Relaxed structures from a DFT study of an O vacancy near the interface of monoclinic HfO2(001) on amorphous SiO2

They can include metastable forms and reference structures, such as a clean host or a free molecule. Learned potentials proposed many of the starting structures, and made any amorphous part.

A reaction's end (H2Hf50O177Si39), relaxed in r2SCAN:
268
Lattice="11.4649 0 0 0.1224 11.5557 0 0 0 26.6217" pbc="T T T"
O 0.528 4.071 0.031
O 10.478 1.828 0.08
O 2.874 8.634 0.069
O 7.926 8.844 0.103
O 3.435 11.305 0.076
O 1.179 6.714 0.197
O 6.105 4.153 0.276
O 2.757 2.281 0.485
O 9.641 5.273 0.54
O 0.576 9.291 0.493
O 7.442 0.249 0.597
O 5.459 7.004 0.722
Hf 5.667 11.402 0.66
Hf 3.549 6.77 0.908
Hf 9.978 9.012 0.959
Hf 0.761 2.225 1.205
Hf 7.718 4.495 1.209
Hf 9.104 0.794 1.386
Hf 4.69 3.182 1.363
Hf 2.388 10.085 1.536
Hf 0.118 5.573 1.574
O 3.579 4.898 1.728
Hf 6.803 7.994 1.666
O 1.169 0.304 1.758
O 8.28 2.693 1.781
O 5.82 9.727 1.864
O 10.614 7.349 1.983
O 5.445 1.439 2.339
O 7.724 6.163 2.438
O 10.105 10.69 2.377
O 0.888 3.762 2.526
O 3.264 8.339 2.546
O 10.79 1.743 2.724
O 8.594 8.67 2.701
O 6.265 4.021 2.798
O 1.639 6.261 2.832
O 3.823 10.957 2.774
O 3.515 2.848 3.209
O 10.312 5.117 3.228
O 8.117 0.564 3.266
O 1.222 9.729 3.258
O 5.863 7.58 3.476
Hf 0.312 11.553 3.639
Hf 7.111 2.296 3.669
Hf 2.593 4.614 3.688
Hf 9.47 6.969 3.69
Hf 4.805 9.347 3.737
Hf 3.942 1.05 4.015
Hf 10.829 3.352 4.141
Hf 1.747 7.927 4.119
Hf 8.638 10.304 4.079
Hf 6.288 5.685 4.152
O 1.904 0.789 4.393
O 6.624 10.038 4.435
O 8.823 3.039 4.488
O 4.291 5.389 4.459
O 11.198 7.561 4.549
O 5.834 1.316 5.016
O 10.52 10.55 5.029
O 1.279 3.636 5.082
O 8.191 5.93 5.092
O 3.618 8.249 5.144
O 11.119 1.47 5.329
O 8.913 8.392 5.337
O 4.341 10.723 5.34
O 6.565 3.784 5.37
O 2.038 6.074 5.421
O 3.56 2.041 5.889
O 1.332 8.968 5.916
O 8.253 11.301 5.916
O 10.468 4.378 5.955
O 5.924 6.587 6.031
Hf 1.559 1.737 6.28
Hf 8.444 4.06 6.331
Hf 10.812 8.633 6.315
Hf 6.246 10.967 6.283
Hf 3.9 6.343 6.378
Hf 9.871 0.433 6.7
Hf 5.274 2.755 6.71
Hf 3.074 9.645 6.738
Hf 0.749 5.054 6.772
Hf 7.665 7.353 6.758
O 2.094 11.439 7.026
O 8.936 2.248 7.124
O 4.315 4.526 7.134
O 6.68 9.129 7.081
O 11.293 6.858 7.211
O 6.178 1.05 7.646
O 10.847 10.29 7.628
O 1.608 3.356 7.686
O 8.54 5.658 7.741
O 3.969 7.946 7.75
O 4.746 10.517 7.921
O 0.067 1.306 7.954
O 6.972 3.627 7.983
O 9.32 8.211 7.972
O 2.401 5.906 8.064
O 8.799 0.109 8.519
O 4.234 2.424 8.526
O 1.986 9.293 8.525
O 11.124 4.711 8.639
O 6.622 7.036 8.646
Hf 7.875 1.894 8.902
Hf 5.621 8.807 8.926
Hf 1.062 11.115 8.869
Hf 3.246 4.187 9.01
Hf 10.206 6.519 9.001
Hf 4.674 0.599 9.275
Hf 9.354 9.847 9.318
Hf 0.125 2.895 9.392
Hf 7.019 5.212 9.415
Hf 2.45 7.525 9.459
O 2.677 0.247 9.652
O 7.367 9.509 9.719
O 5.024 4.871 9.841
O 9.586 2.491 9.881
O 0.471 7.101 9.935
O 6.575 0.84 10.245
O 11.233 10.11 10.189
O 1.969 3.116 10.255
O 8.913 5.447 10.381
O 4.374 7.74 10.373
O 0.413 0.983 10.533
O 7.29 3.317 10.544
O 5.121 10.227 10.5
O 9.617 7.974 10.602
O 2.758 5.59 10.716
O 4.295 1.616 11.053
O 8.949 10.926 11.134
O 2.067 8.767 11.157
O 11.192 3.835 11.418
O 6.634 6.156 11.406
Hf 2.274 1.252 11.507
Hf 9.151 3.642 11.626
Hf 4.618 5.909 11.619
Hf 7.041 10.422 11.598
Hf 0.095 8.274 11.697
Hf 6.098 2.179 11.792
Hf 10.731 11.543 11.826
Hf 3.815 9.485 11.888
Hf 8.419 7.043 12.031
Hf 1.361 4.7 12.329
O 2.983 11.156 12.318
O 7.484 8.711 12.41
O 5 3.848 12.486
O 11.031 9.861 12.709
O 9.62 1.65 12.792
O 2.532 2.901 12.798
O 1.375 6.826 12.777
O 7.195 0.629 12.873
O 8.996 5.13 12.993
O 10.328 7.205 12.986
O 3.958 7.779 13.022
O 0.684 0.683 13.139
O 7.592 3.034 13.062
O 5.436 10.497 13.064
O 3.386 5.453 13.333
Si 3.966 3.1 13.526
H 11.246 5.143 13.5
O 4.777 1.589 13.578
Si 8.231 1.66 13.643
Si 2.74 6.904 13.683
H 1.356 4.479 14.119
Si 10.02 5.898 14.067
Si 5.029 0.046 14.217
O 1.604 9.835 14.297
Si 0.853 11.317 14.458
O 8.643 6.831 14.635
O 3.837 3.428 15.063
O 3.918 11.039 15.053
O 10.809 11.058 15.053
O 2.362 7.445 15.165
O 8.205 1.643 15.265
O 6.13 0.228 15.376
O 10.438 5.315 15.585
Si 1.641 8.835 15.591
O 1.542 0.453 15.707
O 9 9.204 15.786
Si 8.492 7.671 16.003
O 11.556 8.685 16.029
Si 10.43 9.875 16.097
Si 6.885 1.369 16.22
Si 2.927 11.17 16.304
O 5.997 2.726 16.405
Si 4.599 3.568 16.463
O 6.966 7.693 16.495
O 4.779 5.159 16.671
O 2.469 9.659 16.728
Si 10.45 5.794 17.142
O 9.335 6.973 17.211
O 3.494 0.377 17.535
O 0.438 6.407 17.501
O 3.573 3.016 17.577
O 4.708 7.685 17.64
O 10.43 10.527 17.557
O 7.221 0.781 17.687
Si 6.218 8.278 17.799
O 6.458 9.865 17.806
Si 4.359 6.115 17.909
O 10.178 4.681 18.33
O 2.827 5.963 18.319
Si 3.149 1.705 18.405
Si 7.1 11.066 18.688
O 1.578 1.671 18.759
Si 1.366 6.372 18.818
O 5.273 5.572 19.125
Si 10.154 10.672 19.13
O 6.762 7.729 19.239
O 8.543 10.72 19.356
O 1.41 7.802 19.547
O 10.785 0.45 19.628
O 4.065 1.707 19.719
Si 10.854 4.428 19.815
O 5.993 11.318 19.838
O 0.762 5.287 19.853
O 10.821 9.429 19.928
Si 0.499 1.497 19.962
Si 6.287 6.41 20.049
O 11.21 2.898 20.13
O 7.546 5.484 20.38
Si 0.811 8.959 20.476
O 1.898 10.173 20.468
Si 4.919 0.748 20.69
O 9.916 4.869 21.062
O 1.323 1.031 21.299
O 5.484 6.756 21.425
O 5.98 1.665 21.487
Si 8.43 5.012 21.644
Si 2.306 11.238 21.637
O 3.917 11.523 21.596
O 5.268 4.136 21.932
O 0.633 8.477 22.019
O 7.808 3.593 22.201
Si 6.309 2.969 22.365
Si 5.053 5.638 22.515
O 8.351 6.18 22.787
O 3.555 5.773 23.045
O 1.804 10.575 23.053
Si 0.794 9.314 23.395
O 6.004 5.772 23.82
O 6.051 2.45 23.887
O 10.818 9.813 23.913
Si 7.373 6.568 24.038
O 10.109 0.685 24.305
O 1.676 4.718 24.331
O 7.068 8.127 24.281
O 11.25 2.962 24.391
Si 3.205 5.165 24.516
O 8.297 10.351 24.457
O 3.514 1.4 24.564
O 1.333 8.356 24.58
O 10.656 5.46 24.751
Si 9.818 10.736 24.769
Si 4.787 2.409 24.874
O 4.103 3.861 24.892
Si 0.315 4.347 25.045
Si 11.08 1.59 25.182
Si 7.265 9.4 25.282
O 8.09 5.992 25.385
O 1.108 1.03 25.645
O 3.461 6.217 25.659
O 5.941 10.208 25.685
Si 9.659 6.186 25.79
Si 2.74 1.068 25.955
O 10.114 7.699 25.989
Si 1.375 8.196 26.181
O 5.193 1.817 26.348
O 9.974 10.744 26.388

A reaction's end (H2Hf50O177Si39), relaxed in HSE06:
268
Lattice="11.4649 0 0 0.1224 11.5557 0 0 0 26.6217" pbc="T T T"
O 0.519 4.094 0.029
O 10.492 1.843 0.076
O 2.868 8.658 0.063
O 7.931 8.857 0.079
O 3.446 11.337 0.064
O 1.173 6.743 0.186
O 6.134 4.165 0.277
O 2.769 2.312 0.48
O 9.641 5.304 0.52
O 0.58 9.32 0.488
O 7.452 0.275 0.591
O 5.441 7.031 0.739
Hf 5.684 11.426 0.65
Hf 3.532 6.8 0.926
Hf 9.985 9.04 0.947
Hf 0.774 2.254 1.199
Hf 7.734 4.515 1.216
Hf 9.111 0.823 1.385
Hf 4.711 3.21 1.367
Hf 2.398 10.12 1.526
Hf 0.119 5.605 1.567
O 1.183 0.336 1.746
O 3.598 4.918 1.726
Hf 6.806 8.016 1.651
O 8.298 2.717 1.782
O 5.834 9.753 1.851
O 10.613 7.373 1.968
O 5.461 1.47 2.336
O 7.733 6.193 2.431
O 10.113 10.719 2.364
O 0.897 3.798 2.518
O 3.275 8.38 2.534
O 10.81 1.772 2.711
O 8.602 8.7 2.68
O 6.289 4.047 2.795
O 1.672 6.299 2.787
O 3.841 10.988 2.759
O 3.537 2.88 3.204
O 10.326 5.149 3.217
O 1.242 9.768 3.244
O 8.135 0.594 3.258
O 5.886 7.615 3.469
Hf 0.205 0.028 3.625
Hf 7.126 2.321 3.666
Hf 2.61 4.646 3.666
Hf 9.478 7 3.677
Hf 4.823 9.377 3.722
Hf 3.955 1.079 4.01
Hf 10.842 3.381 4.137
Hf 1.761 7.958 4.102
Hf 8.647 10.33 4.068
Hf 6.302 5.715 4.152
O 1.92 0.83 4.374
O 4.308 5.423 4.442
O 6.636 10.079 4.42
O 8.839 3.067 4.481
O 11.21 7.611 4.515
O 5.848 1.35 5.013
O 10.529 10.587 5.011
O 1.297 3.669 5.073
O 8.205 5.965 5.085
O 3.626 8.289 5.12
O 11.138 1.5 5.309
O 8.93 8.423 5.316
O 4.362 10.758 5.32
O 6.588 3.81 5.358
O 2.051 6.102 5.367
O 3.58 2.064 5.885
O 10.487 4.394 5.941
O 1.349 8.995 5.897
O 8.267 11.331 5.9
O 5.94 6.613 6.025
Hf 1.578 1.78 6.261
Hf 8.465 4.091 6.317
Hf 10.83 8.668 6.287
Hf 6.264 11.007 6.267
Hf 3.909 6.37 6.351
Hf 9.884 0.469 6.681
Hf 5.289 2.798 6.708
Hf 3.089 9.699 6.71
Hf 0.783 5.081 6.755
Hf 7.673 7.394 6.752
O 2.103 11.488 6.999
O 8.954 2.281 7.121
O 4.335 4.553 7.105
O 11.282 6.87 7.149
O 6.687 9.164 7.05
O 6.197 1.082 7.647
O 10.857 10.326 7.601
O 1.613 3.372 7.688
O 8.548 5.687 7.734
O 3.979 7.994 7.709
O 0.067 1.331 7.93
O 9.343 8.248 7.947
O 4.766 10.562 7.905
O 6.996 3.653 7.966
O 2.417 5.944 7.979
O 8.819 0.142 8.503
O 4.283 2.47 8.547
O 2.01 9.386 8.486
O 11.146 4.747 8.613
O 6.688 7.103 8.653
Hf 1.07 11.16 8.838
Hf 7.874 1.92 8.884
Hf 10.223 6.549 8.95
Hf 5.633 8.849 8.909
Hf 3.301 4.225 9.023
Hf 4.7 0.624 9.281
Hf 9.366 9.883 9.289
Hf 0.115 2.916 9.351
Hf 7.044 5.243 9.403
Hf 2.473 7.594 9.37
O 2.699 0.304 9.625
O 5.054 5.034 9.715
O 7.382 9.57 9.685
O 0.442 7.248 9.814
O 9.602 2.502 9.879
O 6.599 0.866 10.247
O 11.235 10.153 10.152
O 1.948 3.153 10.251
O 4.368 7.865 10.317
O 8.973 5.456 10.392
O 0.449 0.999 10.523
O 7.306 3.336 10.521
O 2.629 5.877 10.54
O 5.149 10.275 10.499
O 9.619 7.968 10.599
O 4.326 1.631 11.083
O 8.965 10.925 11.127
O 2.056 8.756 11.153
O 11.266 3.852 11.365
O 6.684 6.045 11.408
Hf 2.32 1.172 11.512
Hf 9.25 3.669 11.589
Hf 4.547 5.729 11.582
Hf 7.047 10.452 11.563
Hf 0.11 8.241 11.663
Hf 6.141 2.216 11.801
Hf 1.781 4.564 11.845
Hf 10.759 11.528 11.792
Hf 8.384 7.038 11.94
Hf 3.857 9.375 11.856
O 7.451 8.682 12.313
O 3.018 11.069 12.267
O 5.088 3.814 12.667
O 1.216 6.71 12.704
O 11.067 9.839 12.664
O 9.67 1.608 12.802
O 7.202 0.659 12.864
O 2.531 2.802 12.863
O 7.693 3.056 13.02
O 3.852 7.611 12.956
O 0.718 0.616 13.12
O 9.249 5.077 13.083
O 10.232 7.278 13.131
O 5.469 10.429 13.073
O 3.12 5.306 13.316
O 4.771 1.508 13.617
Si 8.274 1.667 13.619
Si 3.983 3.003 13.563
Si 2.578 6.818 13.594
Si 9.793 6.104 14.187
Si 5.169 11.525 14.223
O 1.594 9.756 14.274
Si 0.845 11.231 14.418
O 8.411 6.782 14.761
O 10.797 11 15.022
O 3.798 3.392 15.084
O 2.246 7.349 15.095
O 3.948 10.941 15.067
O 8.194 1.649 15.245
O 6.154 0.176 15.376
O 10.585 5.5 15.481
Si 1.603 8.759 15.56
O 1.54 0.353 15.673
O 8.973 9.171 15.815
O 11.519 8.65 16.015
Si 8.404 7.684 16.107
Si 10.415 9.848 16.088
Si 6.885 1.342 16.2
H 11.43 2.376 16.222
H 10.719 2.595 16.181
Si 2.918 11.074 16.281
O 5.98 2.688 16.391
Si 4.582 3.522 16.471
O 6.908 7.716 16.624
O 4.761 5.111 16.709
O 2.456 9.559 16.693
Si 10.506 5.839 17.11
O 9.321 6.934 17.218
O 3.443 0.295 17.526
O 0.461 6.461 17.522
O 10.427 10.513 17.54
O 3.558 2.944 17.569
O 7.222 0.771 17.677
O 4.636 7.668 17.674
O 6.352 9.902 17.844
Si 4.338 6.085 17.93
Si 6.112 8.32 17.882
O 10.231 4.665 18.229
O 2.811 5.904 18.343
Si 3.118 1.632 18.383
O 1.547 1.623 18.728
Si 7.082 11.076 18.696
Si 1.373 6.367 18.851
O 5.261 5.585 19.148
Si 10.144 10.646 19.112
O 6.662 7.802 19.319
O 8.531 10.676 19.32
O 10.754 0.426 19.626
O 1.438 7.782 19.594
O 4.029 1.647 19.695
Si 10.836 4.407 19.754
O 0.73 5.276 19.845
Si 0.474 1.472 19.935
O 10.828 9.402 19.894
O 6.027 11.347 19.883
O 11.186 2.879 20.063
Si 6.236 6.447 20.087
O 7.516 5.541 20.373
Si 0.808 8.954 20.483
O 1.887 10.171 20.465
Si 4.9 0.749 20.702
O 9.866 4.849 20.968
O 1.304 1.028 21.271
O 5.922 1.707 21.49
O 5.432 6.785 21.451
Si 8.408 5.027 21.609
Si 2.29 11.241 21.63
O 3.901 11.517 21.601
O 5.249 4.173 21.952
O 0.61 8.492 22.023
O 7.784 3.612 22.159
Si 6.287 2.999 22.364
Si 5.035 5.666 22.547
O 8.361 6.187 22.757
O 1.784 10.59 23.041
O 3.544 5.802 23.077
Si 0.777 9.333 23.395
O 6.02 5.813 23.818
O 6.059 2.478 23.886
O 10.802 9.835 23.897
Si 7.394 6.602 24.01
O 7.095 8.162 24.244
O 10.127 0.707 24.299
O 1.686 4.701 24.339
O 11.233 2.988 24.392
O 8.295 10.39 24.442
Si 3.201 5.178 24.542
O 3.525 1.436 24.561
O 1.326 8.391 24.578
O 10.676 5.492 24.742
Si 9.816 10.764 24.759
Si 4.798 2.436 24.878
O 4.124 3.89 24.897
Si 0.314 4.364 25.046
Si 11.089 1.614 25.181
O 8.116 6.033 25.349
Si 7.274 9.425 25.265
O 1.124 1.077 25.639
O 3.444 6.227 25.681
O 5.952 10.228 25.674
Si 9.674 6.218 25.776
Si 2.756 1.104 25.954
O 10.13 7.726 25.98
Si 1.37 8.224 26.178
O 5.199 1.84 26.346
O 9.973 10.764 26.373

A reaction's end (H2Hf50O177Si39), relaxed in HSE06:
268
Lattice="11.4649 0 0 0.1224 11.5557 0 0 0 26.6217" pbc="T T T"
O 0.531 4.082 0.024
O 10.495 1.832 0.075
O 2.881 8.647 0.059
O 7.939 8.849 0.081
O 3.451 11.323 0.072
O 1.197 6.729 0.198
O 6.126 4.154 0.278
O 2.773 2.298 0.479
O 9.639 5.286 0.518
O 0.588 9.3 0.485
O 7.459 0.266 0.585
Hf 5.69 11.415 0.636
O 5.463 7.022 0.713
Hf 3.556 6.785 0.894
Hf 9.991 9.022 0.943
Hf 0.776 2.236 1.196
Hf 7.73 4.501 1.213
Hf 9.115 0.809 1.383
Hf 4.702 3.195 1.36
Hf 2.396 10.098 1.529
Hf 0.121 5.588 1.565
Hf 6.809 8.011 1.65
O 3.595 4.915 1.728
O 1.184 0.319 1.754
O 8.293 2.702 1.784
O 5.827 9.744 1.851
O 10.618 7.358 1.976
O 5.451 1.454 2.33
O 7.727 6.178 2.429
O 10.11 10.703 2.366
O 0.89 3.778 2.516
O 3.266 8.353 2.537
O 10.807 1.753 2.713
O 8.602 8.681 2.684
O 6.282 4.03 2.795
O 1.642 6.268 2.825
O 3.827 10.963 2.774
O 3.521 2.859 3.194
O 10.314 5.127 3.211
O 1.23 9.742 3.245
O 8.127 0.574 3.255
O 5.869 7.593 3.457
Hf 0.199 0.006 3.627
Hf 7.12 2.303 3.661
Hf 2.601 4.625 3.673
Hf 9.475 6.979 3.675
Hf 4.812 9.356 3.724
Hf 3.945 1.061 4.007
Hf 10.835 3.363 4.132
Hf 6.291 5.699 4.144
Hf 1.749 7.938 4.109
Hf 8.642 10.313 4.069
O 1.91 0.802 4.388
O 6.631 10.049 4.427
O 8.831 3.05 4.482
O 4.297 5.399 4.454
O 11.202 7.575 4.539
O 5.836 1.331 5.006
O 10.522 10.566 5.018
O 1.281 3.651 5.073
O 8.191 5.947 5.081
O 3.618 8.265 5.132
O 11.13 1.481 5.317
O 8.923 8.402 5.322
O 4.354 10.731 5.33
O 6.577 3.794 5.359
O 2.048 6.085 5.407
O 3.567 2.056 5.873
O 10.474 4.393 5.937
O 1.338 8.981 5.9
O 8.26 11.314 5.9
O 5.929 6.605 6.013
Hf 1.568 1.752 6.266
Hf 8.452 4.074 6.316
Hf 10.821 8.649 6.299
Hf 6.255 10.982 6.268
Hf 3.908 6.359 6.362
Hf 9.876 0.45 6.69
Hf 5.279 2.773 6.7
Hf 7.669 7.37 6.747
Hf 3.079 9.662 6.726
Hf 0.754 5.07 6.761
O 2.098 11.453 7.016
O 8.942 2.262 7.114
O 4.321 4.542 7.124
O 6.687 9.145 7.072
O 11.297 6.872 7.198
O 6.179 1.066 7.635
O 10.849 10.306 7.616
O 1.61 3.372 7.676
O 8.54 5.675 7.727
O 3.97 7.963 7.736
O 0.076 1.319 7.941
O 4.756 10.53 7.907
O 6.983 3.639 7.967
O 2.409 5.918 8.046
O 9.33 8.224 7.956
O 8.804 0.123 8.503
O 4.24 2.439 8.509
O 1.993 9.311 8.51
O 11.129 4.724 8.619
O 6.626 7.051 8.625
Hf 7.88 1.906 8.886
Hf 5.627 8.821 8.909
Hf 1.067 11.13 8.853
Hf 3.251 4.2 8.991
Hf 10.211 6.531 8.981
Hf 4.677 0.613 9.262
Hf 9.356 9.861 9.306
Hf 0.127 2.909 9.381
Hf 7.02 5.227 9.399
Hf 2.45 7.539 9.444
O 2.68 0.271 9.634
O 7.371 9.525 9.707
O 5.027 4.888 9.825
O 9.591 2.507 9.868
O 0.473 7.116 9.92
O 6.574 0.861 10.232
O 1.969 3.139 10.246
O 11.233 10.134 10.174
O 8.912 5.465 10.364
O 4.373 7.76 10.354
O 0.423 0.999 10.523
O 7.3 3.332 10.525
O 5.128 10.239 10.487
O 9.627 7.986 10.584
O 2.765 5.607 10.693
O 4.3 1.635 11.033
O 2.07 8.772 11.139
O 8.954 10.934 11.12
O 11.193 3.853 11.394
O 6.636 6.172 11.379
Hf 2.287 1.268 11.489
Hf 9.156 3.658 11.605
Hf 4.622 5.929 11.595
Hf 7.047 10.435 11.584
Hf 0.098 8.283 11.683
Hf 6.1 2.2 11.777
Hf 10.739 11.551 11.812
Hf 3.818 9.496 11.871
Hf 8.422 7.057 12.01
Hf 1.37 4.708 12.304
O 2.98 11.163 12.287
O 7.481 8.72 12.389
O 5.007 3.868 12.467
O 11.045 9.872 12.691
O 9.619 1.657 12.774
O 2.54 2.916 12.787
O 1.375 6.828 12.757
O 7.193 0.648 12.856
O 7.602 3.046 13.036
O 8.988 5.151 12.97
O 10.325 7.21 12.968
O 3.955 7.776 12.991
O 5.434 10.518 13.048
O 0.679 0.682 13.134
O 3.387 5.456 13.303
Si 3.972 3.13 13.508
H 11.242 5.146 13.483
O 4.785 1.616 13.552
Si 8.233 1.673 13.622
Si 2.74 6.905 13.658
Si 10.016 5.903 14.047
H 1.365 4.506 14.098
Si 5.033 0.075 14.192
O 1.612 9.839 14.283
Si 0.845 11.309 14.446
O 8.654 6.833 14.63
O 3.863 3.451 15.046
O 10.809 11.039 15.049
O 3.914 11.094 15.026
O 2.375 7.453 15.137
O 8.205 1.661 15.243
O 6.131 0.253 15.353
O 10.433 5.299 15.558
Si 1.665 8.842 15.574
O 1.523 0.444 15.699
O 9.03 9.18 15.806
Si 8.505 7.654 16.007
O 0.126 8.69 16.034
Si 10.453 9.862 16.104
Si 6.892 1.383 16.202
Si 2.926 11.185 16.279
O 6.008 2.739 16.401
Si 4.611 3.579 16.453
O 6.981 7.696 16.496
O 4.785 5.166 16.673
O 2.508 9.663 16.695
Si 10.451 5.759 17.118
O 9.335 6.931 17.206
O 3.475 0.387 17.519
O 0.434 6.376 17.478
O 3.582 3.018 17.555
O 4.72 7.692 17.628
O 10.452 10.514 17.561
O 7.229 0.783 17.66
Si 6.228 8.281 17.794
O 6.47 9.866 17.806
Si 4.357 6.128 17.901
O 10.19 4.641 18.302
O 2.823 5.988 18.301
Si 3.147 1.715 18.388
O 1.581 1.699 18.75
Si 7.111 11.076 18.671
Si 1.354 6.365 18.798
O 5.255 5.586 19.125
Si 10.162 10.682 19.126
O 6.761 7.73 19.233
O 8.553 10.739 19.34
O 1.367 7.793 19.53
O 10.793 0.462 19.606
O 4.066 1.707 19.698
Si 10.856 4.414 19.794
O 0.761 5.274 19.829
O 6.009 11.339 19.819
O 10.816 9.449 19.947
Si 0.508 1.5 19.951
Si 6.279 6.416 20.039
O 11.216 2.894 20.141
O 7.531 5.478 20.357
Si 0.803 8.952 20.472
O 1.907 10.148 20.455
Si 4.922 0.754 20.669
O 9.905 4.869 21.022
O 1.334 1.011 21.273
O 5.483 6.766 21.415
O 5.967 1.678 21.474
Si 8.424 5.012 21.612
Si 2.317 11.22 21.612
O 3.925 11.513 21.564
O 5.275 4.15 21.933
O 0.637 8.47 22.014
O 7.809 3.596 22.178
Si 6.311 2.976 22.352
Si 5.059 5.652 22.508
O 8.354 6.187 22.746
O 3.563 5.781 23.039
O 1.82 10.565 23.03
Si 0.806 9.315 23.382
O 6.016 5.804 23.802
O 6.059 2.453 23.872
O 10.834 9.826 23.896
Si 7.392 6.589 24.001
O 7.096 8.148 24.248
O 10.135 0.694 24.299
O 1.693 4.707 24.326
O 11.255 2.972 24.39
O 8.317 10.365 24.439
Si 3.217 5.168 24.507
O 3.525 1.415 24.558
O 1.34 8.37 24.575
O 10.68 5.474 24.742
Si 9.837 10.746 24.755
Si 4.799 2.419 24.862
O 4.124 3.873 24.879
Si 0.328 4.354 25.039
Si 11.096 1.601 25.179
O 8.116 6.015 25.339
Si 7.287 9.412 25.26
O 1.127 1.059 25.649
O 3.463 6.216 25.652
O 5.966 10.219 25.666
Si 9.673 6.196 25.77
Si 2.761 1.087 25.954
O 10.135 7.703 25.986
Si 1.383 8.207 26.174
O 5.199 1.828 26.337
O 9.986 10.746 26.372
